Relaxed structures from a DFT study of P on W's site at the 1/2⟨111⟩ edge dislocation in W (Im-3m)

They can include metastable forms and reference structures, such as a clean host or a free molecule. Learned potentials proposed many of the starting structures, and made any amorphous part.

The defect in the dipole's cell (PW608), relaxed in PBEsol with the first 429 atoms held:
609
Lattice="39.8148 0 0 0.4843 31.2347 -2.5757 0 0 7.7272" pbc="T T T"
W 19.298 15.622 -1.289
W 0.711 15.689 -1.291
W 3.355 15.82 -1.294
W 16.659 15.759 -1.286
W 6.01 15.929 -1.294
W 14.012 15.882 -1.284
W 8.679 15.984 -1.291
W 11.351 15.967 -1.287
W 19.429 20.182 -1.291
W 3.272 20.339 -1.292
W 16.762 20.297 -1.286
W 5.967 20.417 -1.292
W 11.377 20.444 -1.288
W 14.076 20.389 -1.286
W 8.672 20.455 -1.29
W 3.152 24.807 -1.289
W 16.925 24.777 -1.291
W 5.909 24.88 -1.291
W 8.663 24.918 -1.29
W 11.415 24.911 -1.289
W 14.168 24.861 -1.289
W 19.92 29.047 -1.291
W 40.011 29.091 -1.287
W 3.028 29.21 -1.289
W 17.08 29.177 -1.29
W 5.849 29.31 -1.29
W 14.257 29.289 -1.29
W 8.653 29.368 -1.291
W 11.45 29.361 -1.29
W 5.374 9.097 -0.057
W 7.901 9.272 -0.063
W 0.574 0.068 -0.001
W 17.627 0.074 -0.002
W 3.426 0.197 -0.001
W 14.772 0.211 -0.003
W 6.273 0.311 -0.003
W 11.928 0.324 0
W 9.102 0.365 -0.002
W 26.237 4.12 -0.001
W 29.012 4.095 0
W 31.789 4.123 0.001
W 23.455 4.192 0
W 34.573 4.195 0
W 20.657 4.295 0.002
W 37.372 4.295 -0.003
W 0.37 4.408 -0.006
W 17.84 4.415 0.005
W 3.21 4.536 -0.01
W 14.991 4.553 0.006
W 6.105 4.687 -0.01
W 12.079 4.715 -0.001
W 9.093 4.819 0
W 23.569 8.638 -0.002
W 26.292 8.576 -0.002
W 29.019 8.553 -0.001
W 31.748 8.574 0.001
W 34.474 8.634 0.002
W 20.855 8.729 0.001
W 37.193 8.722 -0.002
W 18.154 8.838 0.008
W 39.901 8.827 -0.008
W 2.76 8.949 -0.023
W 15.489 8.968 0.026
W 10.375 9.293 0.041
W 29.024 13.022 -0.001
W 31.713 13.048 0.002
W 23.664 13.137 -0.005
W 26.338 13.055 -0.004
W 34.39 13.124 0.003
W 37.052 13.234 0.002
W 21.007 13.252 -0.003
W 18.364 13.384 -0.001
W 39.701 13.363 0
W 2.523 13.502 -0.004
W 15.731 13.528 0.002
W 5.157 13.643 -0.005
W 7.801 13.742 -0.004
W 13.098 13.666 0.002
W 10.452 13.753 0
W 21.111 17.813 -0.002
W 18.472 17.949 0.001
W 39.592 17.923 -0.003
W 2.43 18.047 -0.005
W 5.097 18.148 -0.005
W 15.82 18.071 0.002
W 7.779 18.21 -0.003
W 10.468 18.217 0
W 13.151 18.166 0.002
W 18.644 22.481 -0.005
W 2.308 22.552 -0.002
W 5.031 22.632 -0.004
W 15.933 22.578 -0.001
W 7.758 22.681 -0.003
W 10.486 22.687 -0.001
W 13.212 22.651 0
W 18.875 26.91 -0.005
W 2.158 26.983 0
W 16.072 27.02 -0.002
W 4.952 27.076 -0.002
W 7.733 27.134 -0.003
W 10.508 27.145 -0.002
W 13.285 27.104 -0.001
W 38.972 31.217 -0.001
W 12.895 9.13 0.063
W 7.845 6.914 1.249
W 22.458 2.027 1.288
W 36.509 2.071 1.286
W 19.623 2.152 1.289
W 39.346 2.193 1.285
W 2.385 2.325 1.284
W 16.77 2.29 1.288
W 13.895 2.44 1.286
W 5.261 2.468 1.286
W 8.141 2.579 1.282
W 11.014 2.568 1.288
W 28.098 6.325 1.287
W 30.85 6.332 1.288
W 22.591 6.436 1.289
W 25.346 6.362 1.287
W 33.605 6.383 1.288
W 19.829 6.534 1.292
W 36.365 6.465 1.286
W 17.058 6.646 1.3
W 39.13 6.564 1.281
W 2.091 6.674 1.271
W 4.908 6.789 1.259
W 14.248 6.765 1.31
W 11.331 6.902 1.325
W 25.418 10.831 1.284
W 28.12 10.79 1.286
W 30.826 10.796 1.288
W 33.528 10.847 1.29
W 22.728 10.913 1.284
W 36.219 10.936 1.29
W 20.054 11.022 1.287
W 38.894 11.047 1.287
W 17.401 11.149 1.293
W 1.731 11.175 1.279
W 4.355 11.326 1.27
W 14.775 11.3 1.302
W 6.958 11.479 1.267
W 9.565 11.543 1.288
W 12.173 11.461 1.306
W 22.818 15.442 1.283
W 20.178 15.576 1.285
W 38.766 15.598 1.287
W 1.592 15.734 1.284
W 17.539 15.714 1.289
W 14.896 15.844 1.292
W 4.239 15.86 1.281
W 12.24 15.945 1.29
W 6.899 15.955 1.283
W 9.57 15.986 1.287
W 1.483 20.271 1.284
W 17.653 20.261 1.288
W 4.169 20.369 1.283
W 6.868 20.435 1.285
W 12.278 20.431 1.289
W 14.973 20.361 1.29
W 9.574 20.457 1.287
W 17.845 24.745 1.283
W 4.072 24.835 1.286
W 15.086 24.836 1.286
W 6.828 24.898 1.285
W 9.58 24.921 1.286
W 12.332 24.899 1.287
W 1.141 29.131 1.288
W 18.025 29.135 1.285
W 3.97 29.246 1.286
W 6.786 29.336 1.285
W 12.383 29.343 1.285
W 15.196 29.255 1.286
W 9.586 29.374 1.285
W 3.644 8.994 2.544
W 6.228 9.16 2.504
W 8.746 9.3 2.54
W 18.579 0.028 2.575
W 1.525 0.112 2.575
W 4.377 0.238 2.574
W 15.724 0.166 2.573
W 7.218 0.338 2.571
W 12.874 0.291 2.574
W 10.042 0.362 2.574
W 27.163 4.106 2.575
W 29.937 4.099 2.576
W 32.716 4.143 2.576
W 24.384 4.164 2.575
W 35.505 4.226 2.575
W 21.591 4.258 2.577
W 38.308 4.331 2.572
W 1.313 4.449 2.568
W 18.781 4.373 2.579
W 15.946 4.505 2.583
W 4.167 4.583 2.566
W 7.089 4.737 2.574
W 13.058 4.661 2.581
W 10.076 4.81 2.566
W 24.476 8.614 2.573
W 27.2 8.563 2.574
W 29.928 8.555 2.576
W 32.656 8.59 2.577
W 21.758 8.696 2.575
W 35.381 8.661 2.577
W 19.052 8.8 2.581
W 38.098 8.755 2.572
W 0.982 8.865 2.564
W 16.375 8.921 2.593
W 13.754 9.07 2.625
W 11.222 9.255 2.642
W 27.232 13.038 2.573
W 29.921 13.024 2.576
W 24.554 13.105 2.571
W 32.607 13.068 2.578
W 21.891 13.211 2.572
W 35.28 13.158 2.579
W 19.244 13.339 2.574
W 37.936 13.276 2.577
W 0.766 13.408 2.574
W 16.608 13.479 2.577
W 3.401 13.55 2.571
W 13.976 13.623 2.578
W 6.037 13.683 2.571
W 11.336 13.732 2.577
W 8.685 13.758 2.573
W 19.353 17.905 2.576
W 0.66 17.966 2.572
W 16.705 18.033 2.577
W 3.317 18.084 2.57
W 14.043 18.138 2.578
W 5.99 18.174 2.571
W 8.675 18.219 2.573
W 11.364 18.205 2.576
W 16.838 22.548 2.574
W 3.215 22.581 2.572
W 14.12 22.63 2.576
W 5.939 22.653 2.572
W 8.667 22.688 2.573
W 11.395 22.68 2.575
W 3.09 27.016 2.574
W 17.005 26.986 2.572
W 5.88 27.1 2.573
W 8.658 27.144 2.573
W 11.433 27.137 2.574
W 14.212 27.08 2.574
W 20.015 31.216 2.575
W 3.022 6.712 3.841
W 5.87 6.835 3.829
W 5.223 11.382 3.842
W 7.826 11.514 3.846
W 23.399 1.989 3.863
W 20.57 2.109 3.864
W 37.454 2.111 3.861
W 0.48 2.236 3.86
W 17.724 2.243 3.864
W 3.342 2.372 3.86
W 14.856 2.39 3.862
W 6.223 2.512 3.862
W 11.973 2.532 3.86
W 9.099 2.584 3.859
W 26.263 6.345 3.862
W 29.015 6.322 3.863
W 31.768 6.345 3.864
W 23.51 6.408 3.863
W 34.524 6.407 3.863
W 20.75 6.499 3.866
W 37.286 6.497 3.86
W 0.238 6.599 3.854
W 17.984 6.607 3.872
W 15.193 6.724 3.884
W 8.96 6.919 3.85
W 12.319 6.864 3.899
W 26.318 10.813 3.861
W 29.022 10.786 3.862
W 31.728 10.808 3.864
W 23.624 10.882 3.859
W 34.427 10.874 3.866
W 20.943 10.983 3.861
W 37.113 10.971 3.865
W 18.283 11.105 3.866
W 39.78 11.088 3.86
W 2.609 11.222 3.852
W 15.648 11.246 3.874
W 13.041 11.413 3.883
W 10.437 11.53 3.874
W 21.058 15.53 3.86
W 37.005 15.508 3.865
W 39.646 15.643 3.862
W 18.419 15.668 3.863
W 2.473 15.778 3.858
W 15.778 15.802 3.867
W 5.124 15.897 3.857
W 13.127 15.916 3.867
W 7.788 15.974 3.86
W 10.46 15.981 3.864
W 18.542 20.222 3.863
W 2.377 20.306 3.859
W 15.868 20.331 3.865
W 5.068 20.395 3.859
W 7.77 20.447 3.861
W 13.178 20.412 3.865
W 10.476 20.453 3.863
W 18.767 24.71 3.857
W 2.231 24.778 3.863
W 16.005 24.808 3.861
W 4.99 24.859 3.861
W 7.746 24.911 3.861
W 10.498 24.919 3.862
W 13.25 24.882 3.862
W 18.971 29.092 3.86
W 2.086 29.171 3.863
W 16.137 29.217 3.861
W 4.91 29.28 3.861
W 13.319 29.319 3.861
W 7.72 29.356 3.861
W 10.518 29.371 3.861
W 16.676 0.12 5.149
W 5.325 0.277 5.149
W 13.822 0.253 5.149
W 8.161 0.356 5.148
W 36.438 4.259 5.149
W 39.246 4.369 5.146
W 2.259 4.491 5.142
W 5.133 4.634 5.141
W 11.078 4.768 5.137
W 25.384 8.593 5.149
W 39.001 8.79 5.146
W 1.873 8.905 5.135
W 4.513 9.043 5.108
W 7.064 9.223 5.073
W 28.128 13.027 5.149
W 25.445 13.078 5.147
W 22.777 13.173 5.147
W 20.125 13.295 5.148
W 1.645 13.455 5.149
W 4.278 13.598 5.146
W 6.918 13.717 5.147
W 1.544 18.008 5.147
W 4.206 18.118 5.146
W 6.884 18.195 5.147
W 17.742 22.515 5.148
W 4.122 22.608 5.147
W 6.848 22.669 5.148
W 17.939 26.949 5.147
W 6.806 27.119 5.148
W 9.583 27.148 5.149
W 15.141 27.052 5.149
W 39.438 0.025 5.15
W 2.475 0.155 5.151
W 10.984 0.347 5.151
W 25.311 4.14 5.151
W 28.088 4.098 5.151
W 30.863 4.108 5.152
W 22.524 4.224 5.152
W 33.644 4.167 5.151
W 19.72 4.334 5.154
W 16.896 4.459 5.158
W 14.028 4.606 5.156
W 8.095 4.783 5.159
W 28.11 8.556 5.15
W 30.838 8.562 5.152
W 33.565 8.611 5.153
W 22.663 8.666 5.15
W 36.287 8.69 5.151
W 19.952 8.763 5.154
W 17.263 8.878 5.163
W 14.616 9.017 5.187
W 12.057 9.2 5.225
W 9.556 9.3 5.156
W 30.817 13.033 5.152
W 33.499 13.094 5.154
W 36.167 13.195 5.154
W 38.819 13.319 5.152
W 17.486 13.431 5.151
W 14.854 13.577 5.154
W 12.218 13.703 5.154
W 9.568 13.762 5.15
W 20.233 17.86 5.15
W 17.589 17.992 5.153
W 14.932 18.106 5.154
W 9.572 18.221 5.15
W 12.259 18.189 5.153
W 1.403 22.52 5.151
W 15.027 22.606 5.151
W 9.577 22.69 5.15
W 12.304 22.668 5.151
W 1.223 26.947 5.152
W 4.022 27.047 5.15
W 12.358 27.123 5.15
W 20.968 31.17 5.151
W 21.515 2.067 6.44
W 18.675 2.197 6.44
W 38.399 2.151 6.436
W 1.431 2.28 6.436
W 15.814 2.339 6.439
W 4.301 2.42 6.437
W 12.933 2.49 6.436
W 7.182 2.55 6.436
W 10.057 2.582 6.439
W 27.181 6.332 6.438
W 29.933 6.325 6.439
W 24.428 6.383 6.439
W 32.686 6.362 6.44
W 35.444 6.435 6.438
W 21.671 6.467 6.441
W 38.208 6.53 6.435
W 1.163 6.636 6.426
W 18.907 6.569 6.446
W 3.961 6.749 6.413
W 6.849 6.882 6.393
W 27.219 10.799 6.437
W 29.924 10.788 6.439
W 32.629 10.825 6.441
W 21.835 10.947 6.436
W 24.52 10.855 6.435
W 35.324 10.903 6.442
W 38.005 11.008 6.439
W 0.849 11.131 6.433
W 19.167 11.063 6.44
W 16.523 11.196 6.447
W 3.483 11.273 6.424
W 6.089 11.435 6.417
W 8.694 11.537 6.429
W 21.938 15.485 6.435
W 37.886 15.553 6.44
W 16.128 6.685 6.456
W 13.293 6.811 6.466
W 10.273 6.922 6.451
W 13.906 11.357 6.457
W 11.304 11.501 6.455
W 29.905 19.733 -1.273
W 27.305 19.774 -1.293
W 32.514 19.804 -1.27
W 24.694 19.893 -1.301
W 22.074 20.046 -1.294
W 35.124 19.96 -1.278
W 37.754 20.108 -1.287
W 0.595 20.232 -1.291
W 28.188 24.316 -1.292
W 31.798 24.338 -1.304
W 25.267 24.437 -1.308
W 34.647 24.487 -1.27
W 22.452 24.557 -1.302
W 37.441 24.606 -1.278
W 0.391 24.713 -1.287
W 19.685 24.673 -1.296
W 28.539 28.637 -1.299
W 31.401 28.675 -1.288
W 25.655 28.758 -1.292
W 34.29 28.819 -1.292
W 22.773 28.91 -1.291
W 37.162 28.963 -1.289
W 29.029 17.5 0.002
W 31.676 17.533 0.004
W 26.384 17.552 -0.002
W 34.317 17.641 0.001
W 23.744 17.668 -0.002
W 36.954 17.782 0
W 29.055 22.05 0.028
W 26.546 22.068 -0.047
W 23.975 22.225 -0.026
W 34.115 22.184 0.036
W 36.74 22.331 0.012
W 21.33 22.365 -0.01
W 39.417 22.45 0.002
W 30.476 26.389 -0.007
W 27.447 26.487 0.011
W 24.538 26.648 -0.007
W 33.469 26.602 0.001
W 21.69 26.786 -0.007
W 36.341 26.751 0.003
W 39.166 26.875 0.002
W 27.612 30.888 -0.004
W 30.426 30.868 0.002
W 24.77 30.992 -0.001
W 33.262 30.957 -0.002
W 21.917 31.126 0.001
W 36.116 31.086 -0.003
W 31.572 21.995 0.051
P 30.216 24.153 1.069
W 25.279 1.921 1.286
W 28.079 1.867 1.287
W 30.872 1.88 1.287
W 33.681 1.959 1.287
W 25.472 15.332 1.284
W 28.136 15.269 1.285
W 30.805 15.274 1.29
W 33.47 15.346 1.291
W 36.122 15.462 1.29
W 28.169 19.747 1.276
W 25.559 19.835 1.272
W 30.771 19.753 1.311
W 33.385 19.847 1.303
W 22.95 19.997 1.279
W 35.998 20.011 1.295
W 20.313 20.137 1.285
W 38.637 20.15 1.288
W 26.214 24.382 1.263
W 32.798 24.381 1.316
W 23.391 24.519 1.27
W 35.593 24.526 1.303
W 20.605 24.636 1.28
W 38.366 24.643 1.294
W 1.312 24.746 1.288
W 29.484 28.619 1.288
W 26.606 28.716 1.283
W 32.365 28.718 1.281
W 23.729 28.862 1.286
W 35.25 28.867 1.283
W 20.867 29.003 1.286
W 38.114 29.007 1.288
W 27.37 21.983 2.537
W 24.838 22.175 2.544
W 27.265 17.524 2.575
W 29.911 17.499 2.578
W 24.624 17.626 2.574
W 32.558 17.563 2.579
W 35.197 17.686 2.577
W 21.99 17.764 2.574
W 37.832 17.83 2.575
W 29.875 22.059 2.572
W 32.408 22.057 2.642
W 34.98 22.237 2.602
W 22.218 22.32 2.562
W 19.542 22.442 2.57
W 37.627 22.374 2.584
W 0.504 22.486 2.577
W 28.477 26.407 2.58
W 31.505 26.506 2.58
W 25.508 26.591 2.567
W 22.637 26.742 2.569
W 34.435 26.654 2.58
W 37.284 26.793 2.579
W 19.81 26.872 2.571
W 40.104 26.912 2.577
W 25.723 30.949 2.577
W 28.552 30.865 2.571
W 31.37 30.893 2.576
W 34.211 30.997 2.572
W 22.869 31.081 2.577
W 37.067 31.129 2.573
W 27.185 24.335 3.847
W 30.806 24.315 3.847
W 24.321 24.479 3.849
W 27.585 28.639 3.845
W 26.213 1.898 3.862
W 29.01 1.863 3.863
W 31.806 1.902 3.862
W 34.621 1.994 3.863
W 26.359 15.305 3.86
W 29.026 15.264 3.863
W 31.695 15.29 3.866
W 23.703 15.402 3.859
W 34.356 15.381 3.868
W 29.039 19.727 3.859
W 26.431 19.795 3.851
W 31.635 19.778 3.878
W 23.823 19.947 3.853
W 34.249 19.908 3.877
W 21.195 20.093 3.859
W 36.873 20.061 3.868
W 39.522 20.192 3.862
W 33.705 24.444 3.885
W 21.528 24.597 3.85
W 36.516 24.566 3.877
W 39.285 24.679 3.867
W 30.453 28.646 3.868
W 24.69 28.808 3.861
W 33.327 28.762 3.858
W 36.207 28.916 3.862
W 21.82 28.957 3.861
W 39.063 29.049 3.864
W 22.868 17.718 5.149
W 38.712 17.876 5.149
W 28.229 21.965 5.122
W 25.701 22.118 5.114
W 23.102 22.275 5.134
W 20.439 22.403 5.144
W 29.484 26.377 5.14
W 26.481 26.531 5.147
W 23.586 26.697 5.145
W 20.749 26.83 5.145
W 26.667 30.915 5.149
W 29.486 30.861 5.148
W 35.163 31.041 5.148
W 38.02 31.174 5.15
W 28.146 17.507 5.152
W 30.794 17.512 5.155
W 25.504 17.588 5.151
W 33.437 17.6 5.152
W 36.075 17.735 5.153
W 30.717 21.972 5.191
W 33.251 22.123 5.199
W 35.852 22.289 5.17
W 38.519 22.413 5.156
W 32.492 26.55 5.158
W 35.387 26.704 5.156
W 38.227 26.835 5.154
W 32.315 30.918 5.152
W 23.821 31.036 5.152
W 27.147 1.879 6.438
W 29.94 1.868 6.439
W 32.741 1.928 6.438
W 24.34 1.955 6.438
W 35.564 2.031 6.437
W 27.247 15.282 6.437
W 29.916 15.267 6.44
W 32.583 15.317 6.443
W 24.586 15.365 6.434
W 35.24 15.42 6.443
